Relaxed structures: BaZrAs2

Biaxial strain was applied to BaZrAs2 in the (10-10) plane. Positive strain is tensile. Indices refer to the conventional cell of the ordered crystal (P63/mmc). The atoms and the rest of the lattice relaxed, so that the only stress is the imposed one.

BaZrAs2 (P63/mmc), -1% biaxial strain in the (10-10) plane, relaxed in r2SCAN (VASP):
{"group": "Cmcm", "cell": {"a": 4.047, "b": 7.141, "c": 14.668}, "sites": [["As", "8f", 0, 0.3321, 0.1002], ["Ba", "4c", 0, 0.3368, 0.75], ["Zr", "4a", 0, 0, 0]]}

BaZrAs2 (P63/mmc), -1% biaxial strain in the (10-10) plane, relaxed in PBEsol (GPAW):
{"group": "Cmcm", "cell": {"a": 3.988, "b": 7.045, "c": 14.522}, "sites": [["As", "8f", 0, 0.3317, 0.1005], ["Ba", "4c", 0, 0.3375, 0.75], ["Zr", "4a", 0, 0, 0]]}

BaZrAs2 (P63/mmc), -0.5% biaxial strain in the (10-10) plane, relaxed in r2SCAN (VASP):
{"group": "Cmcm", "cell": {"a": 4.068, "b": 7.11, "c": 14.742}, "sites": [["As", "8f", 0, 0.3327, 0.1001], ["Ba", "4c", 0, 0.3351, 0.75], ["Zr", "4a", 0, 0, 0]]}

BaZrAs2 (P63/mmc), -0.5% biaxial strain in the (10-10) plane, relaxed in PBEsol (GPAW):
{"group": "Cmcm", "cell": {"a": 4.008, "b": 7.011, "c": 14.595}, "sites": [["As", "8f", 0, 0.3325, 0.1004], ["Ba", "4c", 0, 0.3354, 0.75], ["Zr", "4a", 0, 0, 0]]}

BaZrAs2 (P63/mmc), +0.5% biaxial strain in the (10-10) plane, relaxed in r2SCAN (VASP):
{"group": "Cmcm", "cell": {"a": 4.108, "b": 7.052, "c": 14.891}, "sites": [["As", "8f", 0, 0.3339, 0.0999], ["Ba", "4c", 0, 0.3317, 0.75], ["Zr", "4a", 0, 0, 0]]}

BaZrAs2 (P63/mmc), +0.5% biaxial strain in the (10-10) plane, relaxed in PBEsol (GPAW):
{"group": "Cmcm", "cell": {"a": 4.048, "b": 6.943, "c": 14.742}, "sites": [["As", "8f", 0, 0.3342, 0.1002], ["Ba", "4c", 0, 0.3312, 0.75], ["Zr", "4a", 0, 0, 0]]}

BaZrAs2 (P63/mmc), +1% biaxial strain in the (10-10) plane, relaxed in r2SCAN (VASP):
{"group": "Cmcm", "cell": {"a": 4.129, "b": 7.023, "c": 14.965}, "sites": [["As", "8f", 0, 0.3345, 0.0997], ["Ba", "4c", 0, 0.33, 0.75], ["Zr", "4a", 0, 0, 0]]}

BaZrAs2 (P63/mmc), +1% biaxial strain in the (10-10) plane, relaxed in PBEsol (GPAW):
{"group": "Cmcm", "cell": {"a": 4.068, "b": 6.908, "c": 14.815}, "sites": [["As", "8f", 0, 0.335, 0.1001], ["Ba", "4c", 0, 0.329, 0.75], ["Zr", "4a", 0, 0, 0]]}

BaZrAs2 (P63/mmc), +1% biaxial strain in the (10-10) plane, other dimensions held, relaxed in r2SCAN (VASP):
{"group": "Cmcm", "cell": {"a": 4.129, "b": 7.081, "c": 14.965}, "sites": [["As", "8f", 0, 0.3339, 0.0995], ["Ba", "4c", 0, 0.3316, 0.75], ["Zr", "4a", 0, 0, 0]]}

BaZrAs2 (P63/mmc), +1% biaxial strain in the (10-10) plane, other dimensions held, relaxed in PBEsol (GPAW):
{"group": "Cmcm", "cell": {"a": 4.068, "b": 6.977, "c": 14.815}, "sites": [["As", "8f", 0, 0.3341, 0.0999], ["Ba", "4c", 0, 0.3312, 0.75], ["Zr", "4a", 0, 0, 0]]}
